Relaxed structures from a DFT study of these cases:
- bis(ethylbenzene)molybdenum adsorbed on a full inhibitor layer of acetic acid (bound by AcOH + NH2* → C2H3O2* + NH3; 4.3 per nm²) on amorphous Si3N4 with 4.3 NH2 and 4.3 NH per nm²
- the reaction [C2H3O2]* + Mo(PhEt)2 → [C2H3O2]Mo(PhEt)* + PhEt (Mo(PhEt)2 = bis(ethylbenzene)molybdenum) at a full inhibitor layer of acetic acid (bound by AcOH + NH2* → C2H3O2* + NH3; 4.3 per nm²) on amorphous Si3N4 with 4.3 NH2 and 4.3 NH per nm²
- bis(ethylbenzene)molybdenum adsorbed on a full inhibitor layer of acetic acid (bound by AcOH + NH2* → C2H3O2* + NH3; 4.3 per nm²), less one molecule per cell, on amorphous Si3N4 with 4.3 NH2 and 4.3 NH per nm²
- the reaction [C2H3O2]* + Mo(PhEt)2 → [C2H3O2]Mo(PhEt)* + PhEt (Mo(PhEt)2 = bis(ethylbenzene)molybdenum) at a full inhibitor layer of acetic acid (bound by AcOH + NH2* → C2H3O2* + NH3; 4.3 per nm²), less one molecule per cell, on amorphous Si3N4 with 4.3 NH2 and 4.3 NH per nm²
- the reaction Mo(PhEt)2 → Mo(PhEt)* + PhEt (Mo(PhEt)2 = bis(ethylbenzene)molybdenum) at a full inhibitor layer of acetic acid (bound by AcOH + NH2* → C2H3O2* + NH3; 4.3 per nm²), less one molecule per cell, on amorphous Si3N4 with 4.3 NH2 and 4.3 NH per nm²

They can include metastable forms and reference structures, such as a clean host or a free molecule. Learned potentials proposed many of the starting structures, and made any amorphous part.

A slab (C26H53MoN41O10Si31), relaxed in r2SCAN+rVV10 with the first 39 atoms held:
162
Lattice="10.7284 0 0 0.5929 10.8538 0 0 0 30" pbc="T T F"
H 2.188 4.547 6
H 5.754 2.33 6.18
H 10.494 4.261 6.169
H 3.997 7.335 6.398
H 6.981 8.052 6.417
H 3.483 2.948 6.589
H 6.258 10.457 6.727
H 5.228 4.859 6.786
Si 1.007 4.577 6.898
H 1.956 8.568 7.009
H 10.335 1.802 7.178
N 3.734 6.919 7.282
Si 5.192 1.868 7.478
N 3.711 2.662 7.536
N 8.811 6.255 7.483
H 2.967 10.382 7.474
N 5.474 0.144 7.553
H 8.732 0.884 7.606
H 11.187 8.916 7.608
N 0.959 6.191 7.706
Si 7.428 7.49 7.714
N 8.138 0.096 7.828
Si 4.791 5.75 7.882
Si 2.231 7.385 7.867
N 10.335 8.554 8.019
N 1.193 3.546 8.275
Si 10.277 6.88 8.401
N 3.258 10.443 8.433
Si 10.619 2.415 8.501
N 6.178 6.616 8.522
Si 6.697 0.455 8.707
N 6.376 2.136 8.839
Si 2.889 3.427 8.774
Si 9.291 9.658 8.783
Si 8.696 4.95 8.914
N 7.897 8.588 8.904
N 9.094 3.269 8.985
N 3.942 4.813 9.137
N 2.371 7.853 9.543
Si 2.269 0.8 9.623
N 0.548 1.155 9.574
Si 3.47 9.264 9.648
Si 7.493 3.035 9.832
N 9.791 5.965 9.779
N 7.275 4.748 9.897
N 3.1 2.264 9.994
N 4.974 8.651 10.002
Si 6.623 8.93 10.018
Si 6.4 6.197 10.213
N 7.104 10.535 10.341
N 9.651 10.536 10.296
Si 3.93 5.063 10.83
N 3.396 10.568 10.84
Si 10.527 0.271 10.895
Si 1.999 7.051 11.093
N 6.952 7.619 11.138
N 4.977 6.286 11.192
N 2.303 5.315 11.278
Si 10.047 5.741 11.433
N 7.774 2.468 11.454
Si 8.435 10.305 11.487
Si 3.66 2.445 11.627
Si 4.759 7.938 11.633
N 0.971 9.687 11.595
N 4.661 3.784 11.655
N 10.498 4.083 11.749
N 0.407 7.036 11.7
N 3.062 7.997 12.123
N 4.73 1.244 12.213
Si 9.421 2.748 12.239
N 10.452 1.349 12.284
Si 1.416 4.205 12.296
N 8.991 8.823 12.269
Si 4.356 10.69 12.304
Si 10.655 8.544 12.364
Si 6.44 1.695 12.488
N 2.191 2.681 12.535
N 8.772 6.042 12.524
Si 7.953 7.507 12.506
H 4.96 4.115 12.573
N 5.206 9.256 12.696
Si 2.132 9.328 12.828
N 7.271 0.259 12.86
H 8.408 5.286 13.088
H 6.102 9.417 13.136
Si 1.242 1.408 13.254
N 2.905 10.805 13.375
H 7.761 0.2 13.749
O 6.358 2.754 13.772
O 9.102 3.21 13.802
O 1.199 4.899 13.822
N 0.845 8.733 13.824
O 6.254 5.707 13.876
O 7.206 7.721 13.995
O 3.363 5.177 14.359
C 6.486 6.704 14.523
H 0.963 7.973 14.475
C 2.189 5.276 14.639
O 0.987 1.65 14.818
C 5.962 2.365 15.006
C 9.021 2.611 15.014
H 3.285 8.284 15.062
O 5.596 1.241 15.247
O 8.679 1.466 15.166
H 5.245 9.774 15.467
H 0.798 6.449 15.742
H 5.185 4.148 15.813
H 6.925 4.081 15.802
Mo 2.049 0.259 15.872
H 9.074 4.573 15.872
C 1.657 5.808 15.933
C 6.064 6.92 15.933
H 9.71 9.267 15.892
H 3.085 3.302 15.995
C 6.036 3.486 15.985
H 5.01 6.656 16.028
C 3.295 8.91 15.952
H 10.489 3.549 16.137
C 9.401 3.557 16.1
C 4.383 9.807 16.115
H 6.251 7.931 16.277
H 1.175 8.604 16.412
H 1.286 4.976 16.534
H 2.427 6.337 16.488
H 6.634 6.235 16.564
C 2.077 9.146 16.641
C 9.109 8.954 16.741
H 9.966 6.982 16.88
H 8.08 10.83 16.876
C 2.979 2.995 17.037
H 6.022 3.103 17.002
H 9.036 3.212 17.063
C 1.802 2.05 17.152
C 4.365 10.709 17.217
H 3.895 2.466 17.281
C 9.251 7.685 17.291
C 8.188 9.837 17.296
H 4.638 0.475 17.392
H 2.862 3.869 17.685
C 2.059 10.063 17.732
O 0.827 2.35 17.799
C 3.254 10.735 18.104
H 1.146 10.22 18.293
C 8.474 7.292 18.376
C 7.415 9.438 18.38
H 5.448 6.323 18.835
H 8.593 6.296 18.794
H 6.693 10.125 18.808
H 4.793 7.961 18.86
C 7.535 8.16 18.93
H 3.371 1.519 19.313
C 2.716 0.648 19.398
C 5.284 7.197 19.469
H 1.722 1.017 19.653
C 6.614 7.713 20.029
H 4.602 6.91 20.272
H 4.837 10.237 20.292
C 3.827 10.586 20.51
H 7.093 6.926 20.618
H 3.188 9.707 20.618
H 6.42 8.546 20.71
H 3.255 0.261 21.464

A slab (C18H43MoN41O10Si31), relaxed in r2SCAN+rVV10 with the first 39 atoms held:
144
Lattice="10.7284 0 0 0.5929 10.8538 0 0 0 30" pbc="T T F"
H 2.188 4.547 6
H 5.754 2.33 6.18
H 10.494 4.261 6.169
H 3.997 7.335 6.398
H 6.981 8.052 6.417
H 3.483 2.948 6.589
H 6.258 10.457 6.727
H 5.228 4.859 6.786
Si 1.007 4.577 6.898
H 1.956 8.568 7.009
H 10.335 1.802 7.178
N 3.734 6.919 7.282
Si 5.192 1.868 7.478
N 3.711 2.662 7.536
N 8.811 6.255 7.483
H 2.967 10.382 7.474
N 5.474 0.144 7.553
H 8.732 0.884 7.606
H 11.187 8.916 7.608
N 0.959 6.191 7.706
Si 7.428 7.49 7.714
N 8.138 0.096 7.828
Si 4.791 5.75 7.882
Si 2.231 7.385 7.867
N 10.335 8.554 8.019
N 1.193 3.546 8.275
Si 10.277 6.88 8.401
N 3.258 10.443 8.433
Si 10.619 2.415 8.501
N 6.178 6.616 8.522
Si 6.697 0.455 8.707
N 6.376 2.136 8.839
Si 2.889 3.427 8.774
Si 9.291 9.658 8.783
Si 8.696 4.95 8.914
N 7.897 8.588 8.904
N 9.094 3.269 8.985
N 3.942 4.813 9.137
N 2.371 7.853 9.543
Si 2.27 0.801 9.622
N 0.55 1.156 9.572
Si 3.47 9.264 9.649
Si 7.495 3.034 9.832
N 9.788 5.967 9.78
N 7.275 4.747 9.896
N 3.098 2.266 9.996
N 4.974 8.65 9.999
Si 6.622 8.931 10.016
Si 6.4 6.196 10.214
N 7.104 10.536 10.338
N 9.653 10.541 10.293
Si 3.929 5.063 10.831
N 3.399 10.57 10.838
Si 10.53 0.271 10.894
Si 2.001 7.052 11.095
N 6.944 7.623 11.144
N 4.979 6.283 11.194
N 2.304 5.316 11.286
Si 10.045 5.74 11.433
N 7.778 2.466 11.452
Si 8.437 10.309 11.482
Si 3.658 2.445 11.629
Si 4.767 7.937 11.633
N 0.976 9.685 11.589
N 4.659 3.783 11.657
N 10.496 4.083 11.749
N 0.407 7.035 11.701
N 3.068 8 12.12
N 4.731 1.244 12.209
Si 9.423 2.747 12.241
N 10.457 1.349 12.285
Si 1.414 4.209 12.306
N 8.995 8.823 12.252
Si 4.359 10.689 12.3
Si 10.658 8.546 12.358
Si 6.44 1.696 12.483
N 2.193 2.685 12.543
N 8.761 6.04 12.52
Si 7.956 7.513 12.504
H 4.961 4.113 12.573
N 5.213 9.257 12.694
Si 2.134 9.326 12.828
N 7.266 0.256 12.857
H 8.419 5.288 13.103
H 6.126 9.443 13.089
Si 1.245 1.406 13.259
N 2.912 10.801 13.373
H 7.768 0.21 13.741
O 6.366 2.767 13.758
O 9.112 3.199 13.809
O 1.167 4.892 13.831
N 0.843 8.736 13.818
O 6.23 5.77 13.97
O 7.253 7.751 14.014
O 3.304 5.266 14.414
H 0.948 7.989 14.486
C 6.549 6.754 14.595
C 2.121 5.308 14.673
O 1.006 1.628 14.827
C 5.971 2.373 14.993
C 9.039 2.566 15.008
H 3.22 8.222 15.021
O 8.678 1.425 15.134
O 5.579 1.256 15.221
H 5.23 9.643 15.357
Mo 2.103 0.218 15.842
H 6.978 4.062 15.79
H 5.239 4.161 15.84
H 0.616 6.34 15.802
H 3.094 3.259 15.915
H 9.157 4.5 15.92
C 3.272 8.851 15.907
C 6.082 3.482 15.984
C 1.545 5.792 15.968
C 6.26 6.978 16.044
C 4.397 9.708 16.04
H 10.541 3.427 16.143
C 9.454 3.47 16.116
H 5.191 6.842 16.213
H 6.572 7.961 16.38
H 1.15 8.631 16.416
H 2.27 6.393 16.51
H 1.283 4.924 16.576
H 6.78 6.21 16.62
C 2.078 9.137 16.626
C 3.041 2.951 16.961
H 6.084 3.084 16.995
C 1.881 1.998 17.138
H 9.086 3.108 17.072
C 4.45 10.609 17.141
H 3.968 2.421 17.159
H 4.751 0.339 17.299
H 2.954 3.826 17.612
C 2.136 10.046 17.723
O 0.936 2.285 17.835
C 3.366 10.674 18.056
H 1.251 10.248 18.311
H 3.56 1.452 19.219
C 2.911 0.581 19.346
H 1.938 0.95 19.67
H 5.088 10.153 20.113
C 4.102 10.512 20.412
H 3.464 9.641 20.572
H 3.611 0.186 21.362

A slab (C10H33N41O10Si31), relaxed in r2SCAN+rVV10 with the first 39 atoms held:
125
Lattice="10.7284 0 0 0.5929 10.8538 0 0 0 25" pbc="T T F"
H 2.188 4.547 6
H 5.754 2.33 6.18
H 10.494 4.261 6.169
H 3.997 7.335 6.398
H 6.981 8.052 6.418
H 3.483 2.948 6.589
H 6.258 10.457 6.727
H 5.228 4.859 6.786
Si 1.007 4.577 6.898
H 1.956 8.568 7.009
H 10.335 1.802 7.179
N 3.734 6.919 7.282
Si 5.192 1.868 7.478
N 3.711 2.662 7.536
N 8.811 6.255 7.483
H 2.967 10.382 7.474
N 5.474 0.144 7.553
H 8.732 0.884 7.606
H 11.187 8.916 7.608
N 0.959 6.191 7.706
Si 7.428 7.49 7.714
N 8.138 0.096 7.828
Si 4.791 5.75 7.882
Si 2.231 7.385 7.867
N 10.335 8.554 8.019
N 1.193 3.546 8.275
Si 10.277 6.88 8.401
N 3.258 10.443 8.433
Si 10.619 2.415 8.501
N 6.178 6.616 8.522
Si 6.697 0.455 8.707
N 6.376 2.136 8.839
Si 2.889 3.427 8.774
Si 9.291 9.658 8.783
Si 8.696 4.95 8.914
N 7.897 8.588 8.904
N 9.094 3.269 8.985
N 3.942 4.813 9.137
N 2.371 7.853 9.543
Si 2.261 0.794 9.617
N 0.537 1.142 9.573
Si 3.485 9.26 9.635
Si 7.493 3.037 9.837
N 9.796 5.962 9.79
N 7.269 4.743 9.878
N 3.082 2.263 9.989
N 4.978 8.63 10.017
Si 6.634 8.918 10.034
Si 6.419 6.199 10.213
N 7.105 10.529 10.345
N 9.642 10.507 10.316
Si 3.932 5.092 10.829
N 3.417 10.559 10.809
Si 10.515 0.26 10.901
Si 1.967 7.068 11.103
N 7.049 7.586 11.082
N 5.011 6.29 11.237
N 2.298 5.336 11.273
N 7.775 2.502 11.473
Si 10.03 5.747 11.45
Si 8.421 10.296 11.517
Si 3.669 2.456 11.603
N 4.659 3.799 11.634
Si 4.705 7.941 11.64
N 0.961 9.686 11.627
N 11.112 7.048 11.749
N 10.509 4.105 11.818
N 3.035 7.996 12.139
N 4.749 1.265 12.162
N 10.466 1.36 12.282
Si 9.418 2.762 12.274
Si 1.439 4.23 12.322
Si 4.382 10.712 12.258
Si 10.65 8.56 12.439
N 8.974 8.834 12.37
Si 6.444 1.72 12.501
N 2.217 2.699 12.546
N 8.705 5.991 12.51
Si 7.941 7.487 12.503
H 4.911 4.104 12.571
N 5.253 9.282 12.602
Si 2.146 9.362 12.847
N 7.301 0.307 12.865
Si 1.281 1.391 13.191
N 2.939 10.843 13.31
H 8.745 5.471 13.38
H 5.781 9.234 13.459
H 7.74 0.205 13.773
O 6.285 2.736 13.825
O 9.081 3.173 13.852
O 1.31 4.932 13.862
O 6.951 7.563 13.857
N 0.879 8.786 13.881
O 3.509 5.245 14.174
C 2.365 5.335 14.573
H 0.977 8.088 14.603
O 0.819 1.737 14.733
C 5.708 2.27 14.972
O 5.348 1.127 15.1
C 9.008 2.565 15.058
C 7.061 6.953 15.054
O 8.607 1.44 15.218
O 8.034 6.317 15.381
H 4.999 6.655 15.375
H 4.797 4.036 15.659
C 1.617 1.781 15.84
H 10.455 3.841 15.93
C 1.998 5.907 15.91
C 5.833 7.152 15.881
H 5.598 8.216 15.947
C 5.575 3.347 15.996
H 0.934 6.122 15.984
O 2.29 2.745 16.091
H 6.503 3.913 16.076
H 2.591 6.802 16.102
H 2.466 10.567 16.09
C 9.45 3.48 16.154
H 8.806 4.36 16.184
C 1.49 0.553 16.675
H 2.258 5.16 16.663
H 0.435 0.35 16.864
H 5.975 6.73 16.872
H 5.289 2.916 16.951
H 9.43 2.957 17.107
H 2.048 0.658 17.601

A slab (C26H53MoN41O10Si31), relaxed in r2SCAN+rVV10 with the first 39 atoms held:
162
Lattice="10.7284 0 0 0.5929 10.8538 0 0 0 30" pbc="T T F"
H 2.188 4.547 6
H 5.754 2.33 6.18
H 10.494 4.261 6.169
H 3.997 7.335 6.398
H 6.981 8.052 6.418
H 3.483 2.948 6.589
H 6.258 10.457 6.727
H 5.228 4.859 6.786
Si 1.007 4.577 6.898
H 1.956 8.568 7.009
H 10.335 1.802 7.178
N 3.734 6.919 7.282
Si 5.192 1.868 7.478
N 3.711 2.662 7.536
N 8.811 6.255 7.483
H 2.967 10.382 7.474
N 5.474 0.144 7.553
H 8.732 0.884 7.606
H 11.187 8.916 7.608
N 0.959 6.191 7.706
Si 7.428 7.49 7.714
N 8.138 0.096 7.828
Si 4.791 5.75 7.882
Si 2.231 7.385 7.867
N 10.335 8.554 8.019
N 1.193 3.546 8.275
Si 10.277 6.88 8.401
N 3.258 10.443 8.433
Si 10.619 2.415 8.501
N 6.178 6.616 8.522
Si 6.697 0.455 8.707
N 6.376 2.136 8.839
Si 2.889 3.427 8.774
Si 9.291 9.658 8.783
Si 8.696 4.95 8.914
N 7.897 8.588 8.904
N 9.094 3.269 8.985
N 3.942 4.813 9.137
N 2.371 7.853 9.543
Si 2.27 0.793 9.62
N 0.545 1.14 9.567
Si 3.492 9.258 9.634
Si 7.498 3.035 9.825
N 9.801 5.963 9.778
N 7.266 4.74 9.87
N 3.082 2.267 10.001
N 4.984 8.624 10.022
Si 6.64 8.916 10.046
Si 6.42 6.195 10.218
N 9.632 10.528 10.31
N 7.095 10.533 10.353
Si 3.921 5.092 10.825
N 3.45 10.561 10.805
Si 10.516 0.253 10.886
Si 1.958 7.072 11.106
N 7.037 7.585 11.109
N 5.007 6.281 11.239
N 2.292 5.339 11.277
N 7.797 2.485 11.445
Si 10.032 5.744 11.429
Si 8.415 10.322 11.52
Si 3.658 2.452 11.626
N 4.64 3.797 11.628
Si 4.702 7.931 11.638
N 0.965 9.673 11.594
N 10.514 4.096 11.771
N 11.104 7.048 11.761
N 3.033 7.992 12.14
N 4.748 1.273 12.226
Si 9.427 2.762 12.234
N 10.465 1.354 12.267
Si 1.425 4.229 12.313
N 8.972 8.854 12.336
Si 4.396 10.699 12.27
N 8.668 5.952 12.436
Si 10.642 8.571 12.44
Si 6.451 1.756 12.503
H 4.934 4.111 12.546
Si 7.967 7.489 12.511
N 2.202 2.7 12.567
N 5.277 9.26 12.612
Si 2.142 9.362 12.831
N 7.301 0.337 12.888
Si 1.278 1.372 13.177
H 8.785 5.447 13.306
N 2.935 10.834 13.284
H 5.672 9.157 13.537
O 6.368 2.92 13.666
H 7.815 0.286 13.762
O 9.128 3.224 13.816
O 1.232 4.92 13.849
N 0.868 8.837 13.869
O 7.191 7.509 14.026
O 3.41 5.291 14.228
C 2.253 5.397 14.572
H 0.902 8.195 14.645
O 0.73 1.628 14.738
C 5.951 3.166 14.923
O 9.231 7.287 14.928
C 8.994 2.696 15.045
H 7.208 4.868 14.983
H 6.882 9.885 15.015
H 5.487 5.231 15.057
C 8.025 7.348 15.085
O 8.571 1.588 15.264
H 4.492 9.03 15.285
C 6.259 4.532 15.397
O 5.38 2.329 15.622
C 1.471 1.311 15.809
O 2.69 1.432 15.764
H 9.262 4.693 15.819
C 1.805 6.04 15.85
H 0.771 6.378 15.789
C 6.359 9.982 15.96
C 9.443 3.658 16.107
H 2.482 6.853 16.111
C 5.021 9.485 16.118
H 10.526 3.554 16.21
H 6.3 7.152 16.363
C 7.38 7.222 16.421
H 6.282 4.551 16.485
Mo 4.542 0.755 16.573
H 1.868 5.294 16.647
H 0.898 10.631 16.623
H 7.416 0.161 16.905
C 0.702 0.745 16.947
H 7.799 6.353 16.929
H 7.636 8.104 17.01
H 8.967 3.423 17.057
C 7.033 10.576 17.07
H 10.562 1.36 17.186
H 3.697 4.022 17.191
H 3.305 9.375 17.446
C 4.348 9.664 17.359
H 4.391 6.29 17.629
H 1.35 0.616 17.81
H 1.645 3.028 18.178
C 3.706 3.725 18.244
C 5.723 0.01 18.267
H 6.854 2.55 18.27
H 4.138 2.709 18.28
C 4.964 10.394 18.411
H 8.215 1.442 18.473
C 4.808 5.971 18.58
C 2.279 3.67 18.793
H 1.833 4.666 18.829
C 7.338 1.862 18.97
C 4.572 4.671 19.028
H 5.73 7.87 18.96
C 5.57 6.862 19.328
H 4.425 10.582 19.333
C 6.365 0.77 19.398
H 7.683 2.439 19.831
H 2.272 3.275 19.811
H 5.566 1.209 20.005
H 6.886 0.061 20.057
C 5.115 4.286 20.255
C 6.112 6.46 20.542
H 4.938 3.28 20.621
C 5.882 5.168 21.004
H 6.708 7.151 21.127
H 6.301 4.848 21.951

A slab (C18H43MoN41O10Si31), relaxed in r2SCAN+rVV10 with the first 39 atoms held:
144
Lattice="10.7284 0 0 0.5929 10.8538 0 0 0 30" pbc="T T F"
H 2.188 4.547 6
H 5.754 2.33 6.18
H 10.494 4.261 6.169
H 3.997 7.335 6.398
H 6.981 8.052 6.417
H 3.483 2.948 6.589
H 6.258 10.457 6.727
H 5.228 4.859 6.786
Si 1.007 4.577 6.898
H 1.956 8.568 7.009
H 10.335 1.802 7.178
N 3.734 6.919 7.282
Si 5.192 1.868 7.478
N 3.711 2.662 7.536
N 8.811 6.255 7.483
H 2.967 10.382 7.474
N 5.474 0.144 7.553
H 8.732 0.884 7.606
H 11.187 8.916 7.608
N 0.959 6.191 7.706
Si 7.428 7.49 7.714
N 8.138 0.096 7.828
Si 4.791 5.75 7.882
Si 2.231 7.385 7.867
N 10.335 8.554 8.019
N 1.193 3.546 8.275
Si 10.277 6.88 8.401
N 3.258 10.443 8.433
Si 10.619 2.415 8.501
N 6.178 6.616 8.522
Si 6.697 0.455 8.707
N 6.376 2.136 8.839
Si 2.889 3.427 8.774
Si 9.291 9.658 8.783
Si 8.696 4.95 8.914
N 7.897 8.588 8.904
N 9.094 3.269 8.985
N 3.942 4.813 9.137
N 2.371 7.853 9.543
Si 2.259 0.793 9.617
N 0.537 1.144 9.575
Si 3.483 9.258 9.637
Si 7.489 3.041 9.827
N 9.801 5.962 9.783
N 7.268 4.747 9.876
N 3.083 2.261 9.985
N 4.978 8.628 10.005
Si 6.628 8.925 10.028
Si 6.413 6.201 10.217
N 7.108 10.532 10.347
N 9.651 10.506 10.313
Si 3.924 5.089 10.829
N 3.411 10.557 10.81
Si 10.522 0.26 10.909
Si 1.977 7.08 11.112
N 7.007 7.609 11.118
N 5.005 6.284 11.234
N 2.295 5.343 11.274
Si 10.044 5.751 11.438
N 7.763 2.494 11.459
Si 8.433 10.291 11.508
Si 3.645 2.453 11.607
N 4.644 3.794 11.643
Si 4.732 7.941 11.645
N 0.969 9.691 11.642
N 10.511 4.11 11.819
N 0.389 7.052 11.756
N 4.744 1.261 12.147
N 3.051 8.014 12.14
Si 9.419 2.76 12.248
N 10.446 1.361 12.282
Si 1.441 4.232 12.325
Si 4.371 10.709 12.256
N 8.979 8.83 12.352
Si 6.435 1.706 12.457
N 2.189 2.693 12.532
N 8.688 5.971 12.453
Si 7.954 7.483 12.51
Si 10.657 8.562 12.453
H 4.852 4.121 12.585
N 5.234 9.281 12.637
N 7.283 0.293 12.863
Si 2.151 9.37 12.875
Si 1.251 1.407 13.245
N 2.355 0.015 13.319
H 8.733 5.408 13.292
H 6.022 9.375 13.258
H 7.782 0.25 13.748
O 6.271 2.712 13.826
O 9.018 3.194 13.8
O 1.346 4.913 13.88
O 7.052 7.455 13.942
N 0.876 8.792 13.889
O 3.557 5.235 14.12
C 2.432 5.271 14.577
H 0.927 8.134 14.651
O 0.734 1.68 14.773
C 5.61 2.281 14.897
O 5.211 1.12 14.961
C 8.846 2.677 15.03
H 3.316 8.386 14.974
C 7.685 7.099 15.092
O 8.889 7.141 15.196
O 8.513 1.542 15.256
H 5.688 8.888 15.337
O 2.866 2.196 15.433
H 4.869 4.138 15.552
H 5.868 6.167 15.739
C 1.698 1.712 15.834
C 3.597 9.009 15.815
H 9.997 4.241 15.886
H 8.285 4.52 15.87
Mo 3.384 0.322 15.953
C 5.435 3.299 15.961
C 9.037 3.753 16.048
C 2.124 5.693 15.979
H 1.096 6.035 16.088
C 4.979 9.197 16.09
C 6.754 6.636 16.166
H 6.415 3.662 16.267
H 2.825 6.46 16.302
H 7.32 10.42 16.294
H 1.584 9.51 16.481
H 2.266 4.815 16.615
H 6.409 7.494 16.744
C 2.64 9.552 16.718
H 4.899 2.868 16.802
H 7.282 5.972 16.845
H 0.699 3.269 16.925
C 1.074 2.255 17.083
H 8.953 3.365 17.059
C 5.431 9.978 17.187
C 6.916 10.245 17.296
H 0.235 1.631 17.398
H 7.399 9.325 17.651
C 3.085 10.369 17.795
H 6.257 1.469 17.923
H 1.819 2.28 17.877
C 4.473 10.62 18.031
H 7.82 0.683 18.144
C 6.741 0.534 18.209
H 1.761 0.027 18.406
H 4.189 0.352 18.885
H 6.491 0.331 19.252

A slab (C24H52MoN42O8Si31), relaxed in r2SCAN+rVV10 with the first 39 atoms held:
158
Lattice="10.7284 0 0 0.5929 10.8538 0 0 0 27.5" pbc="T T F"
H 2.188 4.547 6
H 5.754 2.33 6.18
H 10.494 4.261 6.169
H 3.997 7.335 6.398
H 6.981 8.052 6.417
H 3.483 2.948 6.589
H 6.258 10.457 6.727
H 5.228 4.859 6.786
Si 1.007 4.577 6.898
H 1.956 8.568 7.009
H 10.335 1.802 7.178
N 3.734 6.919 7.282
Si 5.192 1.868 7.478
N 3.711 2.662 7.536
N 8.811 6.255 7.483
H 2.967 10.382 7.474
N 5.474 0.144 7.553
H 8.732 0.884 7.605
H 11.187 8.916 7.608
N 0.959 6.191 7.706
Si 7.428 7.49 7.714
N 8.138 0.096 7.828
Si 4.791 5.75 7.882
Si 2.231 7.385 7.867
N 10.335 8.554 8.019
N 1.193 3.546 8.275
Si 10.277 6.88 8.401
N 3.258 10.443 8.433
Si 10.619 2.415 8.501
N 6.178 6.616 8.522
Si 6.697 0.455 8.707
N 6.376 2.136 8.839
Si 2.889 3.427 8.774
Si 9.291 9.658 8.783
Si 8.696 4.95 8.914
N 7.897 8.588 8.904
N 9.094 3.269 8.985
N 3.942 4.813 9.137
N 2.371 7.853 9.543
Si 2.26 0.796 9.617
N 0.539 1.145 9.576
Si 3.481 9.261 9.636
Si 7.493 3.034 9.835
N 9.797 5.962 9.786
N 7.27 4.741 9.882
N 3.093 2.258 9.986
N 4.978 8.639 10.034
Si 6.637 8.915 10.035
Si 6.417 6.195 10.212
N 7.103 10.528 10.339
N 9.643 10.522 10.32
Si 3.928 5.091 10.829
N 3.414 10.56 10.811
Si 10.52 0.27 10.914
Si 1.96 7.07 11.106
N 7.057 7.576 11.07
N 5.008 6.291 11.239
N 2.294 5.34 11.268
Si 10.035 5.741 11.443
N 7.758 2.478 11.465
Si 8.421 10.322 11.514
Si 3.666 2.45 11.607
N 4.655 3.795 11.632
Si 4.689 7.939 11.643
N 0.957 9.683 11.624
N 11.104 7.054 11.749
N 10.508 4.101 11.809
N 4.741 1.257 12.195
N 3.025 7.994 12.151
N 10.481 1.358 12.299
Si 9.399 2.756 12.331
Si 1.431 4.221 12.302
Si 4.374 10.702 12.259
Si 10.634 8.568 12.437
N 8.954 8.854 12.376
Si 6.445 1.73 12.494
N 2.208 2.693 12.526
N 8.711 5.996 12.5
Si 7.939 7.489 12.491
H 4.883 4.103 12.574
N 5.269 9.273 12.614
N 7.353 0.36 12.881
Si 2.13 9.361 12.858
Si 1.29 1.394 13.2
N 2.935 10.834 13.318
H 8.822 5.574 13.416
H 5.565 9.147 13.574
O 6.196 2.802 13.784
H 7.888 10.728 13.764
O 1.325 4.882 13.867
O 6.995 7.54 13.877
N 0.854 8.797 13.883
N 8.955 2.976 13.963
O 3.528 5.227 14.133
H 8.35 3.735 14.236
H 9.691 2.827 14.639
C 2.398 5.245 14.576
H 0.934 8.142 14.647
O 0.805 1.756 14.765
C 5.988 2.378 15.026
C 7.005 6.752 14.971
O 7.898 5.969 15.218
H 4.909 6.829 15.21
H 8.835 0.378 15.253
O 5.95 1.175 15.285
O 2.805 2.459 15.522
C 1.666 2.126 15.747
H 5.011 4.117 15.68
C 5.805 6.997 15.813
H 3.746 10.718 15.764
H 8.794 8.887 15.85
C 5.838 3.481 16.007
H 6.741 4.097 16.008
C 2.063 5.657 15.977
H 1.009 5.904 16.093
H 5.805 8.042 16.138
C 8.596 0.128 16.281
H 2.695 6.491 16.278
H 2.302 4.818 16.636
H 3.124 8.528 16.611
C 8.756 9.669 16.602
H 5.799 6.346 16.682
C 4.122 10.389 16.727
H 8.607 2.205 16.926
H 5.659 3.09 17.005
C 1.028 2.094 17.096
H 0.252 2.862 17.147
Mo 6.503 0.158 17.187
C 8.425 1.179 17.219
C 3.773 9.16 17.21
H 0.53 1.136 17.252
H 4.234 1.495 17.29
C 4.34 0.432 17.498
H 7.593 7.395 17.537
H 10.063 7.197 17.785
H 1.775 2.271 17.864
C 8.353 9.345 17.947
H 4.016 6.585 18.287
C 8.101 7.921 18.345
H 1.69 7.608 18.355
C 4.212 8.705 18.491
C 8.025 0.872 18.564
C 9.408 7.193 18.659
C 5.431 10.821 18.772
H 9.227 6.153 18.94
C 8.393 10.371 18.926
C 3.75 7.371 19.005
H 7.435 7.893 19.211
C 5.012 9.533 19.231
H 7.923 1.663 19.296
C 2.242 7.324 19.252
H 5.138 0.691 19.524
H 1.912 6.325 19.547
H 9.943 7.682 19.475
H 4.285 7.134 19.929
H 8.03 10.142 19.922
H 1.958 8.026 20.038
H 5.315 9.219 20.227
